Relaxed structures from a DFT study of an adlayer of Al(CH3) on Al-terminated RuAl(100)

They can include metastable forms and reference structures, such as a clean host or a free molecule. Learned potentials proposed many of the starting structures, and made any amorphous part.

A slab (Al55C7H21Ru36), relaxed in rev-vdW-DF2 with the first 48 atoms held:
119
Lattice="10.7907 0 0 -4.1503 9.9606 0 0 0 27.5" pbc="T T F"
Al 0 0 6
Al 4.15 0.83 6
Al 8.3 1.66 6
Al 1.66 2.49 6
Al 5.81 3.32 6
Al -0.83 4.15 6
Al 3.32 4.98 6
Al 7.471 5.81 6
Al 0.83 6.64 6
Al 4.98 7.471 6
Al -1.66 8.3 6
Al 2.49 9.131 6
Ru 2.075 0.415 7.496
Ru 6.225 1.245 7.496
Ru -0.415 2.075 7.496
Ru 3.735 2.905 7.496
Ru 7.886 3.735 7.496
Ru 1.245 4.565 7.496
Ru 5.395 5.395 7.496
Ru -1.245 6.225 7.496
Ru 2.905 7.056 7.496
Ru 7.055 7.886 7.496
Ru 0.415 8.716 7.496
Ru 4.565 9.546 7.496
Al 0 0 8.993
Al 4.15 0.83 8.993
Al 8.3 1.66 8.993
Al 1.66 2.49 8.993
Al 5.81 3.32 8.993
Al -0.83 4.15 8.993
Al 3.32 4.98 8.993
Al 7.471 5.81 8.993
Al 0.83 6.64 8.993
Al 4.98 7.471 8.993
Al -1.66 8.3 8.993
Al 2.49 9.131 8.993
Ru 2.075 0.415 10.489
Ru 6.225 1.245 10.489
Ru -0.415 2.075 10.489
Ru 3.735 2.905 10.489
Ru 7.886 3.735 10.489
Ru 1.245 4.565 10.489
Ru 5.395 5.395 10.489
Ru -1.245 6.225 10.489
Ru 2.905 7.056 10.489
Ru 7.055 7.886 10.489
Ru 0.415 8.716 10.489
Ru 4.565 9.546 10.489
Al 4.162 0.849 11.965
Al 8.299 1.619 11.973
Al 1.684 2.521 11.994
Al 5.775 3.301 11.972
Al -0.793 4.168 11.973
Al 3.294 4.949 11.992
Al 7.475 5.851 11.972
Al 0.818 6.622 11.965
Al 4.999 7.507 11.992
Al -1.673 8.283 11.965
Al 2.503 9.149 11.965
Al 6.621 9.926 11.994
Ru -0.426 2.083 13.44
Ru 7.886 3.734 13.398
Ru 5.406 5.389 13.432
Ru 2.092 0.403 13.455
Ru 6.235 1.259 13.505
Ru -1.256 6.212 13.506
Ru 2.888 7.068 13.454
Ru 0.415 8.716 13.518
Ru 3.741 2.903 13.641
Ru 1.24 4.569 13.643
Ru 7.059 7.881 13.645
Ru 4.561 9.548 13.645
Al 4.165 0.801 14.781
Al 0.815 6.671 14.782
Al -1.628 8.299 14.784
Al 2.457 9.132 14.784
Al 0.063 0.099 14.86
Al 8.292 1.741 14.895
Al 1.596 2.396 14.86
Al 5.889 3.349 14.891
Al -0.909 4.127 14.895
Al 3.389 5.076 14.859
Al 7.475 5.726 14.894
Al 4.917 7.369 14.86
Al 3.667 3.061 16.53
Al 1.321 4.411 16.531
Al 6.888 7.893 16.524
Al 4.737 9.537 16.53
Al -0.484 2.124 16.808
Al 7.89 3.73 16.826
Al 5.465 5.348 16.814
H -1.415 8.224 17.484
H 2.26 9.261 17.518
H 3.475 0.778 17.844
H 1.499 6.697 17.841
H 5.149 1.408 17.944
C 4.086 1.692 17.93
C 0.907 5.771 17.94
C -2.431 8.037 17.881
C 3.286 9.396 17.908
H -0.16 6.033 17.975
H 7.42 0.352 18.52
H -2.369 7.103 18.461
H 3.494 8.537 18.566
H -2.659 8.865 18.571
H 0.993 1.243 18.715
C 0.043 1.801 18.71
C 4.983 5.652 18.728
C 7.812 3.716 18.821
H 4.015 6.176 18.765
H 3.845 2.142 18.909
H 1.177 5.326 18.914
H 6.913 3.175 19.156
H 7.752 4.742 19.217
H 10.082 1.208 19.257
H 0.202 2.744 19.258
H 8.691 3.23 19.263
H 4.881 4.704 19.28
H 5.73 6.271 19.251

A slab (Al55C7H21Ru36), relaxed in rev-vdW-DF2 with the first 48 atoms held:
119
Lattice="10.7907 0 0 -4.1503 9.9606 0 0 0 27.5" pbc="T T F"
Al 0 0 6
Al 4.15 0.83 6
Al 8.3 1.66 6
Al 1.66 2.49 6
Al 5.81 3.32 6
Al -0.83 4.15 6
Al 3.32 4.98 6
Al 7.471 5.81 6
Al 0.83 6.64 6
Al 4.98 7.471 6
Al -1.66 8.3 6
Al 2.49 9.131 6
Ru 2.075 0.415 7.496
Ru 6.225 1.245 7.496
Ru -0.415 2.075 7.496
Ru 3.735 2.905 7.496
Ru 7.886 3.735 7.496
Ru 1.245 4.565 7.496
Ru 5.395 5.395 7.496
Ru -1.245 6.225 7.496
Ru 2.905 7.056 7.496
Ru 7.055 7.886 7.496
Ru 0.415 8.716 7.496
Ru 4.565 9.546 7.496
Al 0 0 8.993
Al 4.15 0.83 8.993
Al 8.3 1.66 8.993
Al 1.66 2.49 8.993
Al 5.81 3.32 8.993
Al -0.83 4.15 8.993
Al 3.32 4.98 8.993
Al 7.471 5.81 8.993
Al 0.83 6.64 8.993
Al 4.98 7.471 8.993
Al -1.66 8.3 8.993
Al 2.49 9.131 8.993
Ru 2.075 0.415 10.489
Ru 6.225 1.245 10.489
Ru -0.415 2.075 10.489
Ru 3.735 2.905 10.489
Ru 7.886 3.735 10.489
Ru 1.245 4.565 10.489
Ru 5.395 5.395 10.489
Ru -1.245 6.225 10.489
Ru 2.905 7.056 10.489
Ru 7.055 7.886 10.489
Ru 0.415 8.716 10.489
Ru 4.565 9.546 10.489
Al 4.162 0.849 11.965
Al 8.296 1.62 11.972
Al 1.686 2.521 11.993
Al 5.774 3.302 11.973
Al -0.795 4.169 11.972
Al 3.296 4.95 11.994
Al 7.473 5.851 11.974
Al 0.819 6.622 11.965
Al 5 7.505 11.994
Al -1.673 8.282 11.965
Al 2.503 9.149 11.965
Al 6.622 9.924 11.992
Ru -0.426 2.081 13.432
Ru 7.885 3.736 13.398
Ru 5.406 5.388 13.44
Ru 2.092 0.403 13.454
Ru 6.236 1.258 13.505
Ru -1.255 6.212 13.505
Ru 2.888 7.067 13.455
Ru 0.415 8.715 13.518
Ru 3.74 2.902 13.643
Ru 1.239 4.567 13.641
Ru 7.059 7.883 13.645
Ru 4.562 9.55 13.645
Al 4.166 0.8 14.782
Al 0.816 6.67 14.781
Al -1.627 8.299 14.784
Al 2.458 9.132 14.784
Al 0.063 0.102 14.86
Al 8.296 1.744 14.894
Al 1.591 2.394 14.859
Al 5.889 3.343 14.895
Al -0.909 4.121 14.891
Al 3.384 5.075 14.86
Al 7.479 5.73 14.894
Al 4.917 7.372 14.86
Al 3.659 3.059 16.53
Al 1.314 4.409 16.53
Al 6.884 7.893 16.53
Al 4.733 9.539 16.525
Al -0.486 2.122 16.814
Al 7.88 3.741 16.826
Al 5.464 5.347 16.808
H -1.421 8.13 17.51
H 2.242 9.223 17.481
H 3.509 0.756 17.819
H 1.491 6.696 17.84
C 4.076 1.695 17.935
C 0.895 5.774 17.934
C -2.451 8.038 17.903
C 3.26 9.392 17.881
H 5.149 1.457 17.987
H -0.172 6.042 17.96
H 7.36 0.358 18.474
H -2.461 7.139 18.541
H -2.635 8.921 18.536
H 3.478 8.551 18.559
C -0.001 1.823 18.729
C 4.934 5.665 18.709
H 3.985 6.224 18.714
H 0.971 1.306 18.766
C 7.957 3.752 18.821
H 3.777 2.125 18.907
H 1.155 5.328 18.91
H 8.028 2.727 19.216
H 8.85 4.303 19.157
H 10.047 1.2 19.253
H 0.095 2.773 19.279
H 7.072 4.229 19.264
H 4.774 4.721 19.255
H 5.684 6.257 19.259

A slab (Al57C9H27Ru36), relaxed in rev-vdW-DF2 with the first 48 atoms held:
129
Lattice="10.7907 0 0 -4.1503 9.9606 0 0 0 27.5" pbc="T T F"
Al 0 0 6
Al 4.15 0.83 6
Al 8.3 1.66 6
Al 1.66 2.49 6
Al 5.81 3.32 6
Al -0.83 4.15 6
Al 3.32 4.98 6
Al 7.471 5.81 6
Al 0.83 6.64 6
Al 4.98 7.471 6
Al -1.66 8.3 6
Al 2.49 9.131 6
Ru 2.075 0.415 7.496
Ru 6.225 1.245 7.496
Ru -0.415 2.075 7.496
Ru 3.735 2.905 7.496
Ru 7.886 3.735 7.496
Ru 1.245 4.565 7.496
Ru 5.395 5.395 7.496
Ru -1.245 6.225 7.496
Ru 2.905 7.056 7.496
Ru 7.055 7.886 7.496
Ru 0.415 8.716 7.496
Ru 4.565 9.546 7.496
Al 0 0 8.993
Al 4.15 0.83 8.993
Al 8.3 1.66 8.993
Al 1.66 2.49 8.993
Al 5.81 3.32 8.993
Al -0.83 4.15 8.993
Al 3.32 4.98 8.993
Al 7.471 5.81 8.993
Al 0.83 6.64 8.993
Al 4.98 7.471 8.993
Al -1.66 8.3 8.993
Al 2.49 9.131 8.993
Ru 2.075 0.415 10.489
Ru 6.225 1.245 10.489
Ru -0.415 2.075 10.489
Ru 3.735 2.905 10.489
Ru 7.886 3.735 10.489
Ru 1.245 4.565 10.489
Ru 5.395 5.395 10.489
Ru -1.245 6.225 10.489
Ru 2.905 7.056 10.489
Ru 7.055 7.886 10.489
Ru 0.415 8.716 10.489
Ru 4.565 9.546 10.489
Al 0.035 0.041 11.984
Al 4.125 0.783 11.984
Al 8.325 1.707 11.984
Al 1.627 2.449 11.983
Al 5.845 3.361 11.983
Al -0.855 4.103 11.983
Al 3.345 5.028 11.983
Al 7.437 5.769 11.983
Al 0.864 6.681 11.983
Al 4.955 7.423 11.983
Al -1.636 8.348 11.983
Al 2.457 9.089 11.983
Ru 6.227 1.247 13.421
Ru 3.733 2.902 13.359
Ru 1.246 4.567 13.421
Ru -1.247 6.222 13.358
Ru 7.057 7.887 13.421
Ru 4.563 9.542 13.358
Ru 2.059 0.39 13.647
Ru -0.4 2.098 13.624
Ru 7.869 3.711 13.646
Ru 5.41 5.418 13.625
Ru 2.889 7.031 13.646
Ru 0.43 8.738 13.624
Al 4.209 0.948 14.897
Al 8.258 1.533 14.894
Al 1.746 2.59 14.897
Al 5.71 3.232 14.895
Al -0.771 4.268 14.897
Al 3.277 4.854 14.894
Al 7.556 5.909 14.897
Al 0.73 6.552 14.894
Al 5.04 7.588 14.897
Al -1.703 8.173 14.895
Al 2.576 9.23 14.897
Al 6.539 9.872 14.894
Al 2.132 0.499 16.538
Al 7.944 3.819 16.54
Al 2.963 7.14 16.538
Al -0.468 1.995 16.591
Al 5.34 5.315 16.592
Al 0.362 8.636 16.591
Al 3.731 2.899 16.911
Al -1.249 6.218 16.91
Al 4.559 9.538 16.91
H 6.815 2.123 18.105
H 1.83 5.451 18.11
H -3.153 8.772 18.108
C 7.413 3.027 18.299
C 2.436 6.35 18.3
C -2.546 9.671 18.3
C -0.006 2.692 18.416
C 5.812 6.012 18.415
C 0.825 9.334 18.416
H -0.394 3.71 18.548
H 6.9 6.035 18.548
H 5.431 7.032 18.548
H 4.582 0.388 18.551
H 1.082 2.724 18.552
H 1.913 9.371 18.551
H 1.01 0.414 18.894
H 8.29 2.745 18.893
C 3.711 2.876 18.908
H 6.808 3.726 18.889
H 3.314 6.063 18.89
C -1.266 6.194 18.907
H 1.841 7.055 18.893
H -1.668 9.38 18.89
C 4.545 9.515 18.907
H -0.438 2.051 19.199
H 5.379 5.373 19.2
H 0.398 8.688 19.198
H 8.239 0.473 19.305
H 3.146 2.017 19.303
H 4.735 2.813 19.307
H 3.245 3.792 19.302
H -1.831 5.336 19.303
H -0.24 6.13 19.303
H -1.729 7.11 19.302
H 3.975 8.66 19.303
H 5.57 9.442 19.302

A slab (Al57C9H27Ru36), relaxed in rev-vdW-DF2 with the first 48 atoms held:
129
Lattice="10.7907 0 0 -4.1503 9.9606 0 0 0 27.5" pbc="T T F"
Al 0 0 6
Al 4.15 0.83 6
Al 8.3 1.66 6
Al 1.66 2.49 6
Al 5.81 3.32 6
Al -0.83 4.15 6
Al 3.32 4.98 6
Al 7.471 5.81 6
Al 0.83 6.64 6
Al 4.98 7.471 6
Al -1.66 8.3 6
Al 2.49 9.131 6
Ru 2.075 0.415 7.496
Ru 6.225 1.245 7.496
Ru -0.415 2.075 7.496
Ru 3.735 2.905 7.496
Ru 7.886 3.735 7.496
Ru 1.245 4.565 7.496
Ru 5.395 5.395 7.496
Ru -1.245 6.225 7.496
Ru 2.905 7.056 7.496
Ru 7.055 7.886 7.496
Ru 0.415 8.716 7.496
Ru 4.565 9.546 7.496
Al 0 0 8.993
Al 4.15 0.83 8.993
Al 8.3 1.66 8.993
Al 1.66 2.49 8.993
Al 5.81 3.32 8.993
Al -0.83 4.15 8.993
Al 3.32 4.98 8.993
Al 7.471 5.81 8.993
Al 0.83 6.64 8.993
Al 4.98 7.471 8.993
Al -1.66 8.3 8.993
Al 2.49 9.131 8.993
Ru 2.075 0.415 10.489
Ru 6.225 1.245 10.489
Ru -0.415 2.075 10.489
Ru 3.735 2.905 10.489
Ru 7.886 3.735 10.489
Ru 1.245 4.565 10.489
Ru 5.395 5.395 10.489
Ru -1.245 6.225 10.489
Ru 2.905 7.056 10.489
Ru 7.055 7.886 10.489
Ru 0.415 8.716 10.489
Ru 4.565 9.546 10.489
Al 4.134 0.832 11.983
Al 8.289 1.653 11.959
Al 1.677 2.482 11.971
Al 5.807 3.311 11.962
Al -0.85 4.186 11.991
Al 3.305 4.998 11.969
Al 7.509 5.806 11.995
Al 0.812 6.651 11.988
Al 4.971 7.479 11.973
Al -1.647 8.288 11.988
Al 2.495 9.117 11.981
Al -4.126 9.946 11.969
Ru -0.413 2.066 13.411
Ru 5.388 5.395 13.43
Ru 6.226 1.244 13.49
Ru 3.735 2.928 13.481
Ru 7.865 3.704 13.484
Ru 1.235 4.582 13.464
Ru 7.071 7.877 13.472
Ru 0.421 8.726 13.489
Ru 4.579 9.552 13.48
Ru 2.064 0.433 13.604
Ru 2.928 7.054 13.587
Ru -1.268 6.178 13.823
Al 0.885 6.66 14.81
Al -1.665 8.343 14.801
Al 10.731 0.024 14.882
Al 4.188 0.867 14.873
Al 8.318 1.653 14.882
Al 1.636 2.589 14.856
Al 5.798 3.332 14.886
Al -0.824 3.959 14.9
Al 3.355 4.944 14.897
Al 7.308 5.745 14.915
Al 5.072 7.488 14.869
Al 2.504 9.171 14.879
Al 2.058 0.64 16.526
Al -1.443 5.88 16.535
Al 3.122 7.143 16.585
Al 6.202 1.212 16.735
Al -0.319 2.046 16.831
Al 3.756 2.866 16.77
Al 7.835 3.648 16.808
Al 5.323 5.451 16.826
Al 4.528 9.567 16.765
H -2.677 8.533 18.007
C -2.058 9.434 18.13
H 1.625 5.885 18.308
C 2.283 6.762 18.345
C -1.025 6.339 18.411
H -1.042 9.134 18.409
H 0.995 9.654 18.472
C 5.79 0.578 18.582
H -0.349 7.186 18.554
C 0.035 2.579 18.72
C 3.467 3.136 18.73
H 0.606 3.52 18.685
C 5.706 5.954 18.72
H 1.722 7.618 18.738
C 4.966 9.495 18.717
C 7.581 3.359 18.782
H 2.797 3.988 18.912
H -0.573 5.451 18.88
H 6.784 5.915 18.925
H -1.964 6.559 18.939
H 5.371 6.986 18.879
H 5.99 9.121 18.862
H 1.67 0.051 18.966
H 3.103 6.539 19.044
H 6.69 0.281 19.134
H 7.908 2.357 19.086
H 6.526 3.464 19.062
H 9.053 0.526 19.186
H 5.25 1.325 19.176
H 0.658 1.832 19.232
H 3.01 2.239 19.174
H 4.273 8.825 19.249
H -0.862 2.744 19.325
H 4.411 3.328 19.257
H 8.159 4.101 19.354
H 5.195 5.312 19.45

A slab (Al57C9H27Ru36), relaxed in rev-vdW-DF2 with the first 48 atoms held:
129
Lattice="10.7907 0 0 -4.1503 9.9606 0 0 0 27.5" pbc="T T F"
Al 0 0 6
Al 4.15 0.83 6
Al 8.3 1.66 6
Al 1.66 2.49 6
Al 5.81 3.32 6
Al -0.83 4.15 6
Al 3.32 4.98 6
Al 7.471 5.81 6
Al 0.83 6.64 6
Al 4.98 7.471 6
Al -1.66 8.3 6
Al 2.49 9.131 6
Ru 2.075 0.415 7.496
Ru 6.225 1.245 7.496
Ru -0.415 2.075 7.496
Ru 3.735 2.905 7.496
Ru 7.886 3.735 7.496
Ru 1.245 4.565 7.496
Ru 5.395 5.395 7.496
Ru -1.245 6.225 7.496
Ru 2.905 7.056 7.496
Ru 7.055 7.886 7.496
Ru 0.415 8.716 7.496
Ru 4.565 9.546 7.496
Al 0 0 8.993
Al 4.15 0.83 8.993
Al 8.3 1.66 8.993
Al 1.66 2.49 8.993
Al 5.81 3.32 8.993
Al -0.83 4.15 8.993
Al 3.32 4.98 8.993
Al 7.471 5.81 8.993
Al 0.83 6.64 8.993
Al 4.98 7.471 8.993
Al -1.66 8.3 8.993
Al 2.49 9.131 8.993
Ru 2.075 0.415 10.489
Ru 6.225 1.245 10.489
Ru -0.415 2.075 10.489
Ru 3.735 2.905 10.489
Ru 7.886 3.735 10.489
Ru 1.245 4.565 10.489
Ru 5.395 5.395 10.489
Ru -1.245 6.225 10.489
Ru 2.905 7.056 10.489
Ru 7.055 7.886 10.489
Ru 0.415 8.716 10.489
Ru 4.565 9.546 10.489
Al 0.034 0.041 11.982
Al 4.126 0.781 11.984
Al 8.324 1.708 11.984
Al 1.626 2.449 11.983
Al 5.846 3.36 11.984
Al -0.855 4.105 11.984
Al 3.345 5.028 11.982
Al 7.438 5.769 11.984
Al 0.864 6.682 11.984
Al 4.955 7.423 11.983
Al -1.635 8.348 11.984
Al 2.454 9.089 11.984
Ru 6.227 1.248 13.425
Ru 3.734 2.904 13.355
Ru 1.247 4.564 13.422
Ru -1.246 6.224 13.361
Ru 7.054 7.887 13.422
Ru 4.565 9.544 13.356
Ru 2.054 0.392 13.64
Ru -0.402 2.099 13.627
Ru 7.87 3.712 13.643
Ru 5.413 5.417 13.627
Ru 2.892 7.027 13.641
Ru 0.431 8.739 13.639
Al 4.199 0.953 14.886
Al 8.255 1.537 14.9
Al 1.748 2.588 14.898
Al 5.714 3.23 14.9
Al -0.775 4.27 14.901
Al 3.281 4.851 14.893
Al 7.559 5.908 14.901
Al 0.736 6.545 14.889
Al 5.038 7.589 14.898
Al -1.712 8.177 14.889
Al 2.585 9.223 14.886
Al 6.537 9.874 14.893
Al 2.129 0.495 16.543
Al 2.96 7.135 16.542
Al -0.475 1.998 16.592
Al 7.945 3.825 16.555
Al 5.348 5.31 16.593
Al 0.356 8.628 16.557
Al 3.739 2.886 16.913
Al -1.24 6.235 16.917
Al 4.546 9.542 16.914
H 5.691 0.474 17.921
H 1.882 5.35 18.044
H -3.259 8.783 18.049
H 6.859 2.191 18.211
C 0.972 9.545 18.234
C 2.405 6.292 18.274
C -2.586 9.624 18.276
C 0.026 2.68 18.413
C 7.463 3.098 18.354
C 5.781 6.029 18.416
H 1.115 2.672 18.545
H -0.326 3.711 18.546
H 5.359 7.032 18.549
H 6.868 6.095 18.553
H 1.718 6.936 18.838
H 1.637 8.919 18.842
H -1.729 9.233 18.838
H 1.029 0.378 18.915
C 3.741 2.841 18.908
H 8.356 2.833 18.933
H 6.876 3.818 18.936
H 3.269 6.067 18.911
C -1.278 6.188 18.913
C 4.509 9.526 18.909
H 0.141 9.882 18.866
H -0.423 2.053 19.198
H 5.37 5.372 19.198
H 8.187 0.485 19.287
H 3.185 1.972 19.294
H 4.772 2.77 19.287
H 3.279 3.748 19.327
H -1.833 5.319 19.3
H -0.256 6.139 19.318
H -1.759 7.094 19.31
H 3.932 8.673 19.297
H 5.526 9.461 19.326

A slab (Al57C9H27Ru36), relaxed in rev-vdW-DF2 with the first 48 atoms held:
129
Lattice="10.7907 0 0 -4.1503 9.9606 0 0 0 27.5" pbc="T T F"
Al 0 0 6
Al 4.15 0.83 6
Al 8.3 1.66 6
Al 1.66 2.49 6
Al 5.81 3.32 6
Al -0.83 4.15 6
Al 3.32 4.98 6
Al 7.471 5.81 6
Al 0.83 6.64 6
Al 4.98 7.471 6
Al -1.66 8.3 6
Al 2.49 9.131 6
Ru 2.075 0.415 7.496
Ru 6.225 1.245 7.496
Ru -0.415 2.075 7.496
Ru 3.735 2.905 7.496
Ru 7.886 3.735 7.496
Ru 1.245 4.565 7.496
Ru 5.395 5.395 7.496
Ru -1.245 6.225 7.496
Ru 2.905 7.056 7.496
Ru 7.055 7.886 7.496
Ru 0.415 8.716 7.496
Ru 4.565 9.546 7.496
Al 0 0 8.993
Al 4.15 0.83 8.993
Al 8.3 1.66 8.993
Al 1.66 2.49 8.993
Al 5.81 3.32 8.993
Al -0.83 4.15 8.993
Al 3.32 4.98 8.993
Al 7.471 5.81 8.993
Al 0.83 6.64 8.993
Al 4.98 7.471 8.993
Al -1.66 8.3 8.993
Al 2.49 9.131 8.993
Ru 2.075 0.415 10.489
Ru 6.225 1.245 10.489
Ru -0.415 2.075 10.489
Ru 3.735 2.905 10.489
Ru 7.886 3.735 10.489
Ru 1.245 4.565 10.489
Ru 5.395 5.395 10.489
Ru -1.245 6.225 10.489
Ru 2.905 7.056 10.489
Ru 7.055 7.886 10.489
Ru 0.415 8.716 10.489
Ru 4.565 9.546 10.489
Al 4.173 0.867 11.98
Al 8.282 1.623 11.971
Al 1.676 2.536 11.989
Al 5.78 3.289 11.975
Al -0.808 4.176 11.973
Al 3.288 4.954 11.99
Al 7.484 5.839 11.973
Al 0.819 6.606 11.98
Al 5.018 7.498 11.986
Al -1.688 8.279 11.982
Al 2.512 9.167 11.975
Al 6.633 9.921 11.987
Ru 2.086 0.426 13.418
Ru -0.423 2.084 13.427
Ru 7.862 3.696 13.407
Ru 5.406 5.391 13.434
Ru 2.909 7.071 13.412
Ru 0.425 8.73 13.426
Ru -1.244 6.226 13.523
Ru 4.579 9.556 13.547
Ru 6.229 1.245 13.604
Ru 3.742 2.923 13.567
Ru 1.217 4.564 13.687
Ru 7.062 7.862 13.687
Al -0.942 4.093 14.832
Al 7.463 5.686 14.825
Al 0.037 0.118 14.871
Al 4.102 0.795 14.902
Al 8.369 1.671 14.933
Al 1.636 2.394 14.901
Al 5.809 3.384 14.937
Al 3.408 5.069 14.875
Al 0.866 6.735 14.87
Al 4.895 7.42 14.897
Al -1.586 8.369 14.868
Al 2.483 9.07 14.899
Al 1.401 4.622 16.48
Al 7.047 8.056 16.465
Al 6.227 1.229 16.642
Al 3.606 2.921 16.677
Al 4.634 9.44 16.697
Al 0.364 8.637 16.808
Al 2.052 0.401 16.855
Al 7.724 3.465 16.862
Al 2.909 7.032 16.859
H -2.593 6.393 18.079
C 7.244 6.935 18.086
H -0.129 3.45 18.226
C 0.361 4.432 18.156
H -0.402 5.216 18.243
H 6.43 6.201 18.177
H 4.617 4.483 18.416
H 9.732 0.997 18.516
C 4.031 3.558 18.522
C 9.204 0.033 18.57
C 5.981 0.843 18.603
H -0.864 7.397 18.673
C -0.023 8.105 18.689
C 1.867 0.736 18.815
C 7.928 3.751 18.823
C 3.293 6.984 18.82
H 4.92 0.896 18.873
H 2.186 9.797 18.853
H 1.12 1.529 18.973
H 1.044 4.533 19.014
H 4.351 6.725 18.977
H 7.23 7.577 18.982
H 5.733 9.261 19.03
H 4.603 2.853 19.135
H 3.102 3.801 19.057
H 8.539 4.608 19.121
H 8.332 0.146 19.222
H 6.53 1.566 19.222
H 8.382 2.842 19.25
H 0.835 7.608 19.158
H 2.808 1.07 19.276
H 6.922 3.877 19.253
H 2.679 6.224 19.327
H 3.113 7.952 19.31
H -0.311 8.96 19.314
H -2.623 9.795 19.346

A slab (Al58C10H30Ru36), relaxed in rev-vdW-DF2 with the first 48 atoms held:
134
Lattice="10.7907 0 0 -4.1503 9.9606 0 0 0 27.5" pbc="T T F"
Al 0 0 6
Al 4.15 0.83 6
Al 8.3 1.66 6
Al 1.66 2.49 6
Al 5.81 3.32 6
Al -0.83 4.15 6
Al 3.32 4.98 6
Al 7.471 5.81 6
Al 0.83 6.64 6
Al 4.98 7.471 6
Al -1.66 8.3 6
Al 2.49 9.131 6
Ru 2.075 0.415 7.496
Ru 6.225 1.245 7.496
Ru -0.415 2.075 7.496
Ru 3.735 2.905 7.496
Ru 7.886 3.735 7.496
Ru 1.245 4.565 7.496
Ru 5.395 5.395 7.496
Ru -1.245 6.225 7.496
Ru 2.905 7.056 7.496
Ru 7.055 7.886 7.496
Ru 0.415 8.716 7.496
Ru 4.565 9.546 7.496
Al 0 0 8.993
Al 4.15 0.83 8.993
Al 8.3 1.66 8.993
Al 1.66 2.49 8.993
Al 5.81 3.32 8.993
Al -0.83 4.15 8.993
Al 3.32 4.98 8.993
Al 7.471 5.81 8.993
Al 0.83 6.64 8.993
Al 4.98 7.471 8.993
Al -1.66 8.3 8.993
Al 2.49 9.131 8.993
Ru 2.075 0.415 10.489
Ru 6.225 1.245 10.489
Ru -0.415 2.075 10.489
Ru 3.735 2.905 10.489
Ru 7.886 3.735 10.489
Ru 1.245 4.565 10.489
Ru 5.395 5.395 10.489
Ru -1.245 6.225 10.489
Ru 2.905 7.056 10.489
Ru 7.055 7.886 10.489
Ru 0.415 8.716 10.489
Ru 4.565 9.546 10.489
Al 4.138 0.834 11.992
Al 8.304 1.647 11.962
Al 1.683 2.47 11.971
Al 5.811 3.318 11.97
Al -0.853 4.172 11.973
Al 3.315 4.99 11.96
Al 7.485 5.807 11.994
Al 0.803 6.652 11.98
Al 4.975 7.477 11.975
Al -1.661 8.3 11.986
Al 2.498 9.126 11.975
Al -4.125 9.947 11.981
Ru -0.398 2.067 13.427
Ru 1.228 4.575 13.432
Ru 6.25 1.248 13.481
Ru 3.737 2.944 13.499
Ru 7.883 3.697 13.5
Ru 5.371 5.389 13.474
Ru 2.893 7.05 13.499
Ru 7.044 7.882 13.492
Ru 0.426 8.719 13.487
Ru 4.578 9.548 13.512
Ru 2.094 0.451 13.642
Ru -1.263 6.19 13.653
Al -1.659 8.304 14.766
Al 10.753 0.013 14.894
Al 4.24 0.873 14.877
Al 8.341 1.655 14.903
Al 1.632 2.622 14.886
Al 5.809 3.32 14.896
Al -0.803 4.015 14.889
Al 3.281 4.988 14.902
Al 7.375 5.765 14.879
Al 0.874 6.636 14.896
Al 4.978 7.458 14.878
Al 2.485 9.13 14.878
Al 2.081 0.605 16.495
Al -1.254 6.036 16.491
Al 2.96 7.082 16.707
Al 4.497 9.52 16.688
Al 6.23 1.171 16.773
Al 3.779 2.908 16.76
Al 7.837 3.736 16.759
Al 5.387 5.471 16.778
Al -0.326 1.913 16.871
Al 1.153 4.728 16.862
H -2.71 7.471 18.041
H -0.63 9.11 18.043
C -1.884 6.771 18.217
C -1.451 9.815 18.219
H 1.24 7.588 18.54
H 6.241 9.008 18.499
C 5.158 9.186 18.544
C 2.323 7.399 18.575
C 6.02 0.75 18.713
C 3.735 3.288 18.73
C 7.876 3.338 18.725
C 5.594 5.873 18.723
H 3.095 0.687 18.814
C 0.166 1.842 18.818
C 0.655 4.796 18.807
H -2.276 5.931 18.803
H 6.245 6.747 18.827
H -1.106 7.266 18.806
H -2.236 9.322 18.801
H 1.225 9.83 18.804
H 8.283 2.336 18.9
H -0.283 4.25 18.946
H 3.332 4.29 18.916
H 1.102 2.39 18.959
H 2.799 8.28 19.008
H 4.692 8.293 18.964
H 0.351 0.8 19.088
H 4.748 3.267 19.147
H 6.862 3.348 19.14
H 0.471 5.839 19.074
H 9.121 0.066 19.225
H 6.991 0.514 19.169
H 4.624 6.11 19.179
H 2.504 6.545 19.24
H 5.569 1.565 19.287
H 3.122 2.567 19.288
H 8.484 4.055 19.294
H 6.038 5.048 19.288
H -0.575 2.248 19.517
H 1.393 4.39 19.508
